Relaxed structures: P-3m1 Ce2N2Se(01-11) on Fd-3m Si(100)

2 cells of Ce2N2Se(01-11) on 4 of Si(100), with [2-1-10] along [011]; the film is strained by −0.9% and −2.0% in the plane and +0.9% along its normal. The learned potential PET-MAD placed the film on the substrate, for up to three pairs of terminations. DFT then relaxed up to 6 Å on each side of the interface, with the rest of the substrate held and the rest of the film rigid, and the same atoms of each slab alone.

The interface (32 Ce, 8 H, 32 N, 16 Se and 68 Si atoms), relaxed in r2SCAN+rVV10:
156
Lattice="3.8403 0 0 0 15.3612 0 0 0 61.44" pbc="T T F"
H 1.923 1.659 6.97
H 1.923 5.5 6.97
H 1.923 9.34 6.97
H 1.923 13.18 6.97
H 1.915 3.691 8.12
H 1.915 7.531 8.12
H 1.915 11.371 8.12
H 1.915 15.211 8.12
Si 1.92 2.223 8.344
Si 1.92 6.063 8.344
Si 1.92 9.904 8.344
Si 1.92 13.744 8.344
Si 3.839 1.895 9.635
Si 3.839 5.736 9.635
Si 3.839 9.576 9.635
Si 3.839 13.416 9.635
Si 0 3.818 10.991
Si 0 7.658 10.991
Si 0 11.498 10.991
Si 0 15.339 10.991
Si 1.92 0.002 12.347
Si 1.92 3.842 12.347
Si 1.92 7.683 12.347
Si 1.92 11.523 12.347
Si 1.92 1.92 13.702
Si 1.92 5.76 13.702
Si 1.92 9.601 13.702
Si 1.92 13.441 13.702
Si 0 1.92 15.06
Si 0 5.76 15.06
Si 0 9.601 15.06
Si 0 13.441 15.06
Si 0 0 16.417
Si 0 3.84 16.417
Si 0 7.681 16.417
Si 0 11.521 16.417
Si 1.92 0 17.775
Si 1.92 3.84 17.775
Si 1.92 7.681 17.775
Si 1.92 11.521 17.775
Si 1.92 1.92 19.133
Si 1.92 5.76 19.133
Si 1.92 9.601 19.133
Si 1.92 13.441 19.133
Si 0 1.92 20.491
Si 0 5.76 20.491
Si 0 9.601 20.491
Si 0 13.441 20.491
Si 0 0 21.848
Si 0 3.84 21.848
Si 0 7.681 21.848
Si 0 11.521 21.848
Si 1.92 0 23.206
Si 1.92 3.84 23.206
Si 1.92 7.681 23.206
Si 1.92 11.521 23.206
Si 1.92 1.92 24.564
Si 1.92 5.76 24.564
Si 1.92 9.601 24.564
Si 1.92 13.441 24.564
Si 0.015 1.912 25.948
Si 0.008 5.742 25.899
Si 3.825 9.593 25.947
Si 3.832 13.423 25.899
Si 0.106 3.856 27.299
Si 0.01 7.634 27.275
Si 3.73 11.536 27.297
Si 3.826 15.315 27.278
Si 2.054 3.893 28.695
Si 1.927 7.583 28.656
Si 1.781 11.575 28.692
Si 1.909 15.266 28.659
Si 1.37 1.905 29.728
Si 2.447 9.585 29.729
Si 1.516 5.741 30.067
Si 2.309 13.421 30.069
N 1.032 1.865 31.395
N 2.786 9.546 31.395
Se 2.806 6.191 32.157
Se 1.012 13.872 32.155
Ce 2.953 0.848 32.284
Ce 0.864 8.528 32.286
Ce 0.958 3.919 32.503
Ce 2.859 11.6 32.505
N 2.913 2.914 33.217
N 0.903 10.594 33.218
N 2.907 0.337 34.462
N 0.908 8.017 34.463
Se 0.943 4.705 35.377
Ce 2.836 7.022 35.353
Se 2.872 12.386 35.377
Ce 0.978 14.703 35.353
Ce 2.887 2.387 35.531
Ce 0.928 10.068 35.532
N 0.972 1.391 36.311
N 2.844 9.072 36.312
N 2.866 6.525 37.603
N 0.946 14.206 37.603
Ce 0.946 5.504 38.418
Ce 2.866 13.185 38.418
Se 2.867 3.221 38.502
Se 0.947 10.902 38.502
Ce 0.951 0.941 38.587
Ce 2.872 8.621 38.587
N 0.95 7.601 39.406
N 2.87 15.281 39.406
N 0.946 5.052 40.682
N 2.866 12.732 40.682
Ce 2.866 4.031 41.497
Ce 0.946 11.711 41.497
Se 0.947 1.748 41.581
Se 2.867 9.429 41.581
Ce 0.951 7.148 41.666
Ce 2.872 14.829 41.666
N 2.87 6.128 42.485
N 0.95 13.808 42.485
N 2.866 3.578 43.761
N 0.946 11.259 43.761
Ce 0.946 2.558 44.576
Ce 2.866 10.238 44.576
Se 2.867 0.275 44.661
Ce 2.872 5.675 44.745
Se 0.947 7.955 44.661
Ce 0.951 13.355 44.745
N 0.95 4.654 45.564
N 2.87 12.335 45.564
N 0.946 2.105 46.841
N 2.866 9.786 46.841
Ce 2.866 1.084 47.655
Se 2.867 6.482 47.74
Ce 0.946 8.765 47.655
Se 0.947 14.163 47.74
Ce 0.951 4.202 47.824
Ce 2.872 11.882 47.824
N 2.87 3.181 48.644
N 0.95 10.861 48.644
N 2.864 0.63 49.908
N 0.944 8.31 49.908
Ce 2.866 7.292 50.658
Ce 0.946 14.973 50.658
Se 0.948 4.979 50.789
Se 2.868 12.659 50.789
Ce 2.869 2.678 50.944
Ce 0.948 10.359 50.944
N 0.947 1.663 51.736
N 2.867 9.344 51.736
N 2.867 6.744 52.856
N 0.947 14.424 52.856
Ce 0.945 5.815 53.648
Ce 2.865 13.496 53.648
Ce 0.949 1.104 53.983
Ce 2.869 8.784 53.983
Se 2.868 3.506 54.065
Se 0.948 11.187 54.065
N 2.868 0.078 54.565
N 0.948 7.759 54.565

The strained slab of P-3m1 Ce2N2Se(01-11) alone (32 Ce, 32 N and 16 Se atoms), relaxed in r2SCAN+rVV10:
80
Lattice="3.8403 0 0 0 15.3612 0 0 0 36" pbc="T T F"
N 0.941 1.854 6.542
N 2.862 9.535 6.542
Se 2.862 6.12 7.048
Se 0.942 13.801 7.048
Ce 2.861 0.842 7.117
Ce 0.942 8.523 7.117
Ce 0.942 3.812 7.45
Ce 2.862 11.493 7.45
N 2.862 2.889 8.218
N 0.942 10.569 8.219
N 2.862 0.28 9.387
N 0.942 7.961 9.387
Ce 2.862 6.966 10.178
Ce 0.942 14.646 10.178
Se 0.941 4.643 10.32
Se 2.861 12.324 10.32
Ce 2.862 2.321 10.434
Ce 0.942 10.002 10.434
N 0.942 1.325 11.211
N 2.862 9.005 11.211
N 2.859 6.452 12.48
N 0.939 14.133 12.48
Ce 0.94 5.431 13.295
Ce 2.86 13.112 13.295
Se 2.861 3.148 13.38
Se 0.941 10.829 13.38
Ce 0.945 0.868 13.464
Ce 2.865 8.548 13.464
N 0.943 7.528 14.283
N 2.863 15.208 14.283
N 0.939 4.979 15.56
N 2.859 12.659 15.56
Ce 2.86 3.958 16.374
Ce 0.94 11.638 16.374
Se 0.941 1.675 16.459
Ce 0.945 7.075 16.543
Se 2.861 9.356 16.459
Ce 2.865 14.756 16.543
N 2.863 6.054 17.362
N 0.943 13.735 17.362
N 2.859 3.505 18.639
N 0.939 11.186 18.639
Se 2.861 0.202 19.538
Ce 0.94 2.485 19.453
Se 0.941 7.882 19.538
Ce 2.86 10.165 19.453
Ce 2.865 5.602 19.622
Ce 0.945 13.282 19.622
N 0.943 4.581 20.442
N 2.863 12.262 20.442
N 0.939 2.032 21.718
N 2.859 9.713 21.718
Ce 2.86 1.011 22.533
Ce 0.94 8.692 22.533
Se 2.861 6.409 22.617
Se 0.941 14.09 22.617
Ce 0.945 4.128 22.702
Ce 2.865 11.809 22.702
N 2.863 3.108 23.521
N 0.943 10.788 23.521
N 2.857 0.556 24.785
N 0.937 8.237 24.785
Ce 2.86 7.219 25.535
Ce 0.94 14.9 25.535
Se 0.941 4.906 25.666
Se 2.862 12.586 25.666
Ce 2.862 2.605 25.821
Ce 0.942 10.286 25.821
N 0.94 1.59 26.613
N 2.86 9.27 26.613
N 2.86 6.671 27.733
N 0.94 14.351 27.733
Ce 0.939 5.742 28.525
Ce 2.859 13.422 28.525
Ce 0.942 1.03 28.86
Se 2.862 3.433 28.942
Ce 2.863 8.711 28.86
Se 0.942 11.114 28.942
N 2.861 0.005 29.442
N 0.941 7.686 29.442
